Relaxed structures: P63/mmc VP(10-10) on Pm-3m YMg(100)

4 cells of VP(10-10) on 5 of YMg(100), with [2-423] along [012]; the film is strained by −2.9% and −4.2% in the plane and +3.4% along its normal. The learned potential PET-MAD placed the film on the substrate, for up to three pairs of terminations. DFT then relaxed up to 6 Å on each side of the interface, with the rest of the substrate held and the rest of the film rigid, and the same atoms of each slab alone.

The interface (20 Mg, 40 P, 40 V and 20 Y atoms), relaxed in r2SCAN+rVV10:
120
Lattice="3.8025 7.6049 0 -7.6049 3.8025 0 0 0 43.2" pbc="T T F"
Mg -1.902 1.901 7.419
Mg -5.704 5.703 7.419
Mg -1.902 5.703 7.419
Mg 1.901 5.703 7.419
Mg -1.902 9.506 7.419
Y -3.805 3.802 9.362
Y -0.002 3.802 9.362
Y -3.805 7.605 9.362
Y -0.002 7.605 9.362
Y 3.8 7.605 9.362
Mg -1.9 1.901 11.273
Mg -5.702 5.703 11.273
Mg -1.9 5.703 11.273
Mg 1.903 5.703 11.273
Mg -1.9 9.506 11.273
Y 0 0 13.147
Y -3.803 3.803 13.147
Y 0 3.803 13.147
Y -3.803 7.605 13.147
Y 0 7.605 13.147
Mg -1.901 1.901 15.048
Mg -5.704 5.704 15.048
Mg -1.901 5.704 15.048
Mg 1.901 5.704 15.048
Mg -1.901 9.506 15.048
Y 3.773 7.547 16.839
Y -3.796 3.804 16.873
Y 0.031 3.858 16.856
Y -3.813 7.512 16.979
Y 0.016 7.71 16.987
Mg -1.633 1.868 18.801
Mg -5.951 5.718 18.772
Mg -1.64 5.656 18.81
Mg -2.148 9.575 18.816
Mg 1.906 5.718 19.046
Y -3.779 3.808 20.266
Y -3.776 7.272 20.67
Y -0.046 7.934 20.708
Y -0.391 3.613 21.458
Y -7.121 4.062 21.471
P -2.958 2.446 22.398
P 2.133 4.409 22.447
P -4.539 5.207 22.407
P 1.757 7.099 22.455
V -4.998 3.127 23.598
V -2.5 4.542 23.591
V 0.492 5.495 23.747
V -6.163 6.273 23.749
V -3.615 7.09 23.692
V -0.089 8.197 23.709
V -4.196 9.8 23.744
V -1.332 1.419 23.764
P -0.512 3.51 24.494
P -6.983 4.177 24.493
P -1.468 6.414 24.516
P -2.238 8.872 24.519
P -3.749 3.84 25.443
P 1.953 5.745 25.51
P -4.788 6.683 25.562
P 1.09 8.606 25.569
V -1.84 2.941 26.443
V 0.945 3.877 26.445
V -5.658 4.743 26.441
V -2.824 5.762 26.419
V 0.041 6.708 26.425
V 2.963 7.612 26.446
V -3.741 8.58 26.424
V -0.876 9.525 26.42
P 0.054 1.942 27.411
P -0.928 4.831 27.416
P -1.85 7.644 27.415
P -2.77 10.458 27.416
P -3.275 2.416 28.276
P -4.226 5.268 28.276
P 1.478 7.169 28.276
P -5.176 8.12 28.276
V -1.374 1.466 29.249
V -5.175 3.367 29.248
V -2.324 4.318 29.249
V 0.528 5.268 29.248
V -6.126 6.219 29.248
V -3.275 7.17 29.249
V -0.422 8.12 29.248
V -4.226 10.022 29.249
P -0.424 3.367 30.221
P -7.078 4.317 30.221
P -1.374 6.219 30.221
P -2.325 9.07 30.221
P -3.75 3.842 31.063
P 1.954 5.743 31.063
P -4.7 6.694 31.063
P 1.004 8.595 31.063
V -1.865 2.885 32.03
V 1.019 3.847 32.03
V -5.635 4.798 32.03
V -2.816 5.737 32.03
V 0.068 6.699 32.03
V 2.888 7.638 32.03
V -3.766 8.589 32.03
V -0.882 9.551 32.03
P 0.053 1.941 32.939
P -0.898 4.793 32.939
P -1.848 7.644 32.939
P -2.799 10.496 32.939
P -3.273 2.414 33.924
P -4.224 5.266 33.924
P 1.48 7.168 33.924
P -5.174 8.118 33.924
V -1.295 1.489 34.716
V -5.251 3.338 34.715
V -2.246 4.341 34.716
V 0.453 5.24 34.715
V -6.202 6.19 34.715
V -3.197 7.193 34.716
V -0.498 8.091 34.715
V -4.147 10.045 34.716
P -0.421 3.367 35.868
P -7.075 4.317 35.868
P -1.372 6.219 35.868
P -2.322 9.071 35.868

The strained slab of P63/mmc VP(10-10) alone (40 P and 40 V atoms), relaxed in r2SCAN+rVV10:
80
Lattice="3.8025 7.6049 0 -7.6049 3.8025 0 0 0 26.88" pbc="T T F"
P -3.261 2.43 6.778
P -4.211 5.282 6.778
P 1.492 7.183 6.778
P -5.162 8.134 6.778
V -1.415 1.461 7.899
V -5.107 3.399 7.899
V -2.365 4.313 7.899
V 0.597 5.301 7.899
V -6.057 6.251 7.9
V -3.316 7.165 7.899
V -0.354 8.152 7.9
V -4.267 10.017 7.9
P -0.409 3.381 8.729
P -7.063 4.332 8.729
P -1.36 6.233 8.729
P -2.31 9.085 8.729
P -3.736 3.857 9.674
P 1.967 5.758 9.674
P -4.687 6.708 9.674
P 1.017 8.61 9.674
V -1.823 2.91 10.622
V 1.005 3.853 10.622
V -5.649 4.803 10.622
V -2.774 5.762 10.622
V 0.055 6.705 10.622
V 2.93 7.663 10.622
V -3.725 8.614 10.622
V -0.896 9.556 10.622
P 0.066 1.956 11.601
P -0.884 4.807 11.601
P -1.835 7.659 11.601
P -2.786 10.511 11.601
P -3.261 2.431 12.468
P -4.212 5.282 12.468
P 1.492 7.184 12.468
P -5.163 8.134 12.468
V -1.36 1.481 13.441
V -5.161 3.382 13.44
V -2.311 4.333 13.441
V 0.542 5.283 13.44
V -6.112 6.234 13.44
V -3.261 7.185 13.441
V -0.408 8.135 13.44
V -4.212 10.037 13.441
P -0.41 3.381 14.413
P -7.064 4.332 14.413
P -1.361 6.233 14.413
P -2.311 9.085 14.413
P -3.736 3.857 15.256
P 1.968 5.758 15.256
P -4.686 6.708 15.256
P 1.017 8.61 15.256
V -1.851 2.9 16.223
V 1.033 3.862 16.222
V -5.622 4.812 16.222
V -2.802 5.752 16.223
V 0.082 6.714 16.222
V 2.902 7.653 16.223
V -3.752 8.604 16.223
V -0.869 9.565 16.222
P 0.067 1.956 17.131
P -0.884 4.807 17.131
P -1.835 7.659 17.131
P -2.785 10.511 17.131
P -3.259 2.429 18.116
P -4.21 5.281 18.116
P 1.494 7.182 18.116
P -5.16 8.133 18.116
V -1.282 1.504 18.908
V -5.237 3.353 18.908
V -2.232 4.356 18.908
V 0.467 5.254 18.908
V -6.188 6.205 18.908
V -3.183 7.208 18.908
V -0.484 8.106 18.908
V -4.133 10.059 18.908
P -0.407 3.382 20.06
P -7.062 4.332 20.06
P -1.358 6.234 20.06
P -2.309 9.085 20.06

The interface (20 Mg, 40 P, 40 V and 20 Y atoms), relaxed in r2SCAN+rVV10:
120
Lattice="3.8025 7.6049 0 -7.6049 3.8025 0 0 0 40.96" pbc="T T F"
Y -0.003 0.002 6.775
Y -3.805 3.805 6.775
Y -0.003 3.804 6.775
Y -3.805 7.607 6.775
Y -0.003 7.607 6.775
Mg -1.902 1.904 8.602
Mg -5.704 5.707 8.602
Mg -1.902 5.707 8.602
Mg 1.901 5.707 8.602
Mg -1.902 9.509 8.602
Y -0.004 0.003 10.498
Y -3.807 3.805 10.498
Y -0.004 3.805 10.498
Y -3.807 7.607 10.498
Y -0.004 7.607 10.498
Mg -1.901 1.901 12.391
Mg -5.704 5.704 12.391
Mg -1.901 5.704 12.391
Mg 1.901 5.704 12.391
Mg -1.901 9.506 12.391
Y 0 0 14.292
Y -3.803 3.803 14.292
Y 0 3.803 14.292
Y -3.803 7.605 14.292
Y 0 7.605 14.292
Mg -1.975 1.725 16.114
Mg -1.979 5.899 16.172
Mg -5.653 5.605 16.32
Mg 1.988 5.803 16.288
Mg -1.934 9.565 16.376
Y -0.297 3.807 17.427
Y -3.57 7.486 18.315
Y 0.198 7.92 18.437
Y -3.703 3.778 18.516
Y 3.623 7.586 18.708
Mg 1.543 5.249 19.16
Mg -5.921 6.015 19.316
Mg -1.427 5.829 20.069
Mg -0.832 2.936 20.233
Mg -2.05 9.233 20.209
P -3.342 2.191 20.788
P -3.993 5.334 20.813
P 1.643 7.089 20.794
P -4.977 7.835 20.954
V 0.68 5.071 22.006
V -4.168 9.849 22.013
V -5.017 3.47 22.05
V -2.421 4.103 22.121
V -6.002 6.071 22.141
V -0.256 7.903 22.066
V -1.399 1.194 22.178
V -3.137 7.062 22.176
P -0.384 3.189 22.91
P -1.246 5.982 22.928
P -2.182 9.022 22.91
P -7.016 4.164 22.969
P 2.047 5.583 23.815
P -3.698 3.71 23.935
P -4.599 6.562 23.885
P 1.044 8.424 23.922
V -1.78 2.743 24.812
V 1.074 3.689 24.801
V -5.593 4.671 24.832
V -2.698 5.606 24.822
V 0.138 6.502 24.818
V 2.985 7.486 24.821
V -3.643 8.469 24.798
V -0.837 9.407 24.852
P 0.12 1.801 25.808
P -0.815 4.629 25.803
P -1.758 7.495 25.81
P -2.726 10.363 25.808
P -3.195 2.27 26.673
P -4.146 5.122 26.673
P 1.558 7.023 26.673
P -5.096 7.974 26.673
V -1.294 1.32 27.646
V -5.095 3.221 27.645
V -2.244 4.172 27.646
V 0.608 5.122 27.645
V -6.046 6.073 27.645
V -3.195 7.024 27.646
V -0.342 7.974 27.645
V -4.146 9.876 27.646
P -0.344 3.221 28.618
P -6.998 4.171 28.618
P -1.294 6.073 28.618
P -2.245 8.924 28.618
P -3.67 3.696 29.46
P 2.034 5.597 29.46
P -4.62 6.548 29.46
P 1.083 8.449 29.46
V -1.785 2.74 30.427
V 1.099 3.701 30.427
V -5.556 4.652 30.427
V -2.736 5.591 30.427
V 0.148 6.553 30.427
V 2.968 7.493 30.427
V -3.686 8.443 30.427
V -0.802 9.405 30.427
P 0.133 1.795 31.336
P -0.818 4.647 31.336
P -1.769 7.499 31.336
P -2.719 10.35 31.336
P -3.193 2.269 32.321
P -4.144 5.12 32.321
P 1.56 7.022 32.321
P -5.094 7.972 32.321
V -1.215 1.343 33.113
V -5.171 3.192 33.112
V -2.166 4.195 33.113
V 0.533 5.094 33.112
V -6.122 6.044 33.112
V -3.117 7.047 33.113
V -0.418 7.946 33.112
V -4.067 9.899 33.113
P -0.341 3.221 34.265
P -6.996 4.172 34.265
P -1.292 6.073 34.265
P -2.243 8.925 34.265
